Relaxed point defects in Sn4TeSe7 (R3m)

Each is one defect in a periodic cell, named by the atoms that it adds and removes. Nearby atoms may have rearranged, and its site needn't be the most stable one. Unless it was free, the lattice is the bulk crystal's, which may come from another functional.

One Sn vacancy (Se28Sn15Te4, charge +4), relaxed in r2SCAN+rVV10:
47
Lattice="0 8.9975 6.2665 7.7921 -4.4987 6.2665 7.7921 4.4987 -6.2665" pbc="T T T"
Se 5.996 3.333 -4.62
Sn 8.079 2.388 -3.236
Sn 5.872 5.629 -3.135
Sn 9.747 5.75 -2.99
Se 13.702 1.088 -1.49
Se 11.621 4.595 -1.449
Te 7.724 4.486 -1.259
Sn 0.09 0.039 0.034
Se 11.854 2.273 1.417
Se 7.789 2.124 1.459
Se 5.922 5.574 1.466
Se 3.92 8.851 1.516
Se 8.019 9.12 1.494
Se 2.137 -0.961 1.641
Se 0.09 2.261 1.615
Se 13.668 5.614 1.616
Se 9.8 5.673 1.601
Se 4.146 2.208 1.704
Se 2.089 5.551 1.659
Se 11.781 8.985 1.722
Se 5.854 -1.277 1.782
Sn 6.125 7.876 2.727
Sn 9.953 1.213 2.822
Sn 11.718 4.471 3.126
Sn 4.093 4.581 3.178
Sn 9.807 7.846 3.206
Sn 13.711 7.776 3.242
Sn 2.003 7.855 3.167
Te 5.889 1.175 3.307
Se 11.615 -0.03 4.563
Se 9.668 3.212 4.564
Se 7.741 6.665 4.562
Se 9.702 -3.275 4.687
Se 13.595 3.317 4.708
Se 2.123 3.556 4.748
Se 5.923 3.468 4.813
Se 0.135 6.779 4.77
Se 5.245 9.345 4.825
Se 9.513 10.022 4.801
Te 11.689 6.674 5.019
Te 4.008 7.057 5.206
Sn 11.611 2.154 6.153
Sn 7.629 8.745 6.293
Sn 3.953 2.323 6.384
Se 7.871 4.338 7.794
Se 9.638 7.832 7.881
Sn 7.78 6.437 9.313

One interstitial Se atom (Se29Sn16Te4, charge -2), loosely relaxed in r2SCAN+rVV10:
49
Lattice="0 8.9975 6.2665 7.7921 -4.4987 6.2665 7.7921 4.4987 -6.2665" pbc="T T T"
Se 5.941 3.308 -4.583
Se 7.881 6.71 -4.596
Sn 5.931 5.578 -2.998
Se 3.919 4.442 -1.554
Se 9.757 7.775 -1.595
Te 7.913 4.418 -1.252
Sn 0.064 0.065 0.033
Se 9.773 5.365 1.403
Se 7.647 8.885 1.43
Se 7.883 2.102 1.472
Se 11.807 2.076 1.523
Se 3.926 2.188 1.537
Se 11.583 8.899 1.476
Se 1.908 5.519 1.6
Se 5.798 5.615 1.558
Se 13.621 5.615 1.629
Sn 9.49 7.599 2.931
Sn 11.7 4.323 3.025
Sn 2.028 1.036 3.138
Sn 9.823 1.042 3.081
Sn 5.902 1.093 3.067
Sn 3.908 4.416 3.128
Sn 5.739 7.849 3.13
Sn 7.871 11.084 3.102
Sn 1.88 7.766 3.163
Se 3.992 -0.086 4.628
Se 9.693 3.282 4.59
Se 7.569 6.581 4.605
Se 9.864 9.923 4.557
Se 5.889 3.305 4.669
Se 13.564 3.382 4.722
Se 15.416 6.831 4.726
Se 5.874 10.039 4.71
Se 1.989 10.064 4.688
Se 5.982 -2.983 4.898
Te 7.888 -0.002 4.914
Se 10.902 6.062 4.995
Te 3.816 6.668 4.975
Te 12.098 8.273 5.472
Sn 3.925 2.169 6.175
Sn 7.802 8.83 6.185
Sn 11.603 2.182 6.275
Se 7.788 4.486 7.817
Se 5.914 7.778 7.842
Se 9.834 7.786 7.813
Se 2.002 7.855 7.767
Se 11.608 4.444 7.86
Sn 5.81 3.442 9.243
Sn 7.904 6.734 9.392
